Relaxed structures: AgNbO3/PbHf0.75Ge0.25O3 on AgNbO3(001)

Each layer is strained to the substrate's lattice, and an alloy is one ordered cell. In a superlattice, the layers' middles were held while the interfaces relaxed.

Bulk PbHf0.75Ge0.25O3, strained in its (001) plane, started from a⁻a⁻c⁻ tilts (PbHf0.75Ge0.25O3), relaxed in r2SCAN:
{"group": "P-1", "cell": {"a": 5.555, "b": 5.555, "c": 8.324, "alpha": 90.03, "beta": 90.21, "gamma": 90.0}, "sites": [["Ge", "1h", 0.5, 0.5, 0.5], ["Hf", "1a", 0, 0, 0], ["Hf", "1b", 0, 0, 0.5], ["Hf", "1e", 0.5, 0.5, 0], ["O", "2i", 0.0141, 0.9864, 0.2507], ["O", "2i", 0.1826, 0.318, 0.0003], ["O", "2i", 0.2541, 0.7302, 0.5108], ["O", "2i", 0.2701, 0.2538, 0.4994], ["O", "2i", 0.3175, 0.817, 0.9896], ["O", "2i", 0.4833, 0.5158, 0.2585], ["Pb", "2i", 0.0083, 0.5008, 0.2577], ["Pb", "2i", 0.4975, 0.993, 0.2588]]}

A superlattice of the two layers (11 Ag, 3 Ge, 10 Hf, 11 Nb, 72 O and 13 Pb atoms), relaxed in r2SCAN:
120
Lattice="5.555 0 0 0 5.555 0 -0.0971 -0.0121 48.6824" pbc="T T T"
O 3.896 1.011 0.033
Nb 0.028 5.55 0.041
Ag 0.075 2.778 1.912
Ag 2.848 5.443 1.921
O 0.255 0.027 1.961
O 2.523 2.867 1.99
O 3.939 1.116 3.721
O 4.451 3.905 3.744
Nb 2.978 2.732 3.886
Nb 0.187 0.022 3.989
O 1.163 1.626 4.115
O 1.65 4.407 4.14
Ag 2.827 0.016 5.922
O 3.063 2.717 5.902
Ag 0.047 2.849 5.907
O 5.259 5.5 5.898
O 1.193 1.581 7.648
O 1.585 4.359 7.648
Nb 0 0 7.866
Nb 2.777 2.777 7.866
O 3.97 1.196 8.083
O 4.362 3.974 8.083
O 0.306 0.053 9.832
Ag -0.002 2.732 9.832
O 2.471 2.831 9.832
Ag 2.779 5.509 9.832
O 3.97 1.196 11.581
O 4.362 3.974 11.581
Nb 0 0 11.799
Nb 2.777 2.777 11.799
O 1.193 1.581 12.016
O 1.585 4.359 12.016
Ag 2.776 0.046 13.765
O 3.084 2.724 13.765
Ag 0.002 2.823 13.765
O 5.249 5.502 13.765
O 1.145 1.618 15.481
O 1.622 4.396 15.552
Nb 2.728 2.608 15.728
Nb 0.01 5.393 15.723
O 3.925 1.154 15.907
O 4.396 3.939 15.966
O 0.249 0.179 17.674
Ag 5.488 2.658 17.702
O 2.489 2.762 17.689
Ag 2.773 5.483 17.669
O 4.355 3.992 19.392
O 3.942 1.217 19.561
Nb 5.422 5.519 19.613
Nb 2.622 2.794 19.683
O 1.609 4.44 19.694
O 1.168 1.627 19.943
O 2.99 2.954 21.626
O 5.371 5.388 21.594
Pb 2.693 0.034 21.758
Ag 5.449 2.798 21.766
O 1.036 1.743 23.535
Hf -0.037 0.012 23.704
O 1.733 4.555 23.742
O 3.774 1.044 23.799
Hf 2.757 2.802 23.792
O 4.472 3.858 23.981
O 0.117 0.116 25.804
Pb 2.743 0.022 25.887
O 2.623 2.702 25.902
Pb -0.002 2.755 25.903
O 4.123 1.493 27.834
O 4.045 4.127 27.813
Hf -0.017 -0.003 27.876
Ge 2.75 2.765 27.9
O 1.395 4.056 27.937
O 1.479 1.401 27.986
Pb 2.764 -0.008 29.89
O 2.856 2.765 29.89
Pb 5.48 2.771 29.898
O 5.433 0.024 29.953
O 1.727 4.534 31.95
Hf -0.037 -0.005 32.035
O 0.977 1.762 32.039
Hf 2.74 2.773 32.035
O 4.504 3.784 32.032
O 3.753 1.012 32.121
O 0.032 5.473 34.122
Pb 0.001 2.776 34.18
O 2.641 2.86 34.187
Pb 2.718 5.51 34.19
O 4.092 1.493 36.108
Hf -0.052 -0.007 36.197
O 1.449 1.402 36.192
Ge 2.725 2.771 36.197
O 4.001 4.14 36.203
O 1.358 4.049 36.286
Pb 2.732 0.032 38.205
O 2.809 2.682 38.207
Pb 5.45 2.766 38.214
O 5.418 0.069 38.272
O 0.942 1.764 40.342
O 1.696 4.531 40.268
Hf -0.065 -0.005 40.362
O 3.724 1.011 40.444
Hf 2.707 2.77 40.355
O 4.468 3.788 40.371
O 0.032 5.492 42.448
Pb -0.026 2.779 42.495
O 2.582 2.825 42.507
Pb 2.693 5.522 42.508
O 4.059 1.478 44.402
Hf -0.078 0.001 44.531
Ge 2.706 2.771 44.509
O 3.985 4.133 44.458
O 1.416 1.409 44.557
O 1.341 4.056 44.615
Pb 2.727 0.031 46.49
O 2.856 2.709 46.486
Pb 5.441 2.825 46.502
O 5.293 5.531 46.608
O 0.998 1.574 48.434
O 1.51 4.409 48.391
Hf 2.692 2.752 48.631
O 4.414 3.851 48.671
